Relaxed crystal structures

Cs2PbO2F2 (I4/mmm), relaxed in r2SCAN+rVV10:
{"group": "I4/mmm", "cell": {"a": 4.259, "c": 15.285}, "sites": [["Cs", "4e", 0, 0, 0.3487], ["Pb", "2a", 0, 0, 0], ["O", "4c", 0, 0.5, 0], ["F", "4e", 0, 0, 0.1474]]}

Cs2AgAuF6 (I4/mmm), relaxed in r2SCAN+rVV10:
{"group": "I4/mmm", "cell": {"a": 6.194, "c": 9.624}, "sites": [["Cs", "4d", 0, 0.5, 0.25], ["Au", "2a", 0, 0, 0], ["Ag", "2b", 0, 0, 0.5], ["F", "8h", 0.2271, 0.2271, 0], ["F", "4e", 0, 0, 0.2798]]}

Cs2SnO2F2 (I4/mmm), relaxed in r2SCAN:
{"group": "I4/mmm", "cell": {"a": 4.117, "c": 15.518}, "sites": [["Cs", "4e", 0, 0, 0.3506], ["Sn", "2a", 0, 0, 0], ["O", "4c", 0, 0.5, 0], ["F", "4e", 0, 0, 0.1355]]}
